Relaxed crystal structures

TaPd (P4/nmm), relaxed in r2SCAN:
{"group": "P4/nmm", "origin": 2, "cell": {"a": 3.286, "c": 6.067}, "sites": [["Ta", "2c", 0.25, 0.25, 0.1444], ["Pd", "2c", 0.25, 0.25, 0.631]]}
